Relaxed point defects in Er2GeS (R-3m)

Each is one defect in a periodic cell, named by the atoms that it adds and removes. Nearby atoms may have rearranged, and its site needn't be the most stable one. Unless it was free, the lattice is the bulk crystal's, which may come from another functional.

One S vacancy (Er24Ge12S11), relaxed in r2SCAN:
47
Lattice="-7.9985 2.309 -6.5361 -1.9996 -8.0814 -6.5361 9.9981 -21.9352 13.0722" pbc="T T T"
S -8 -6.924 -9.804
Er -5.99 -12.696 -8.142
Er -6.011 -5.771 -8.145
Er -8.004 -2.32 -8.145
Ge -3.994 -11.541 -6.533
Ge -5.993 -8.079 -6.533
Ge -4.005 -4.621 -6.54
Ge -6.004 -1.158 -6.54
Er -4.001 -13.808 -4.929
Er -1.995 -10.379 -4.927
Er -3.987 -6.928 -4.927
Er -6.007 -3.468 -4.919
S -1.992 -19.639 -3.268
S -1.994 -12.683 -3.265
S -3.991 -9.231 -3.268
S -1.998 -5.776 -3.268
S -3.999 -2.309 -3.268
Er -0.002 -18.47 -1.612
Er -1.96 -14.985 -1.605
Er 0.008 -11.539 -1.606
Er -2.004 -8.084 -1.602
Er -1.991 -1.15 -1.617
Ge -0.003 -20.783 0.003
Ge 2.009 -17.323 0.023
Ge 0.003 -13.852 -0.003
Ge -2 -10.379 0.023
Ge -0.012 -6.934 0.026
Er 2.004 -26.551 1.602
Er 1.96 -19.649 1.605
Er 0.002 -16.164 1.612
Er 2.007 -12.695 1.608
Er 0.039 -9.26 1.607
S 3.991 -25.404 3.268
S 1.994 -21.951 3.265
S 1.992 -14.995 3.268
S 2.016 -8.085 3.271
Er 5.991 -24.248 4.928
Er 4.001 -20.827 4.929
Er 1.961 -17.293 4.929
Er 3.999 -13.856 4.925
Ge 2.012 -19.619 6.51
Ge 5.99 -19.62 6.513
Ge 4 -16.174 6.513
Er 7.991 -25.405 8.142
Er 5.99 -21.939 8.142
Er 5.999 -15.006 8.148
S 7.982 -20.777 9.801
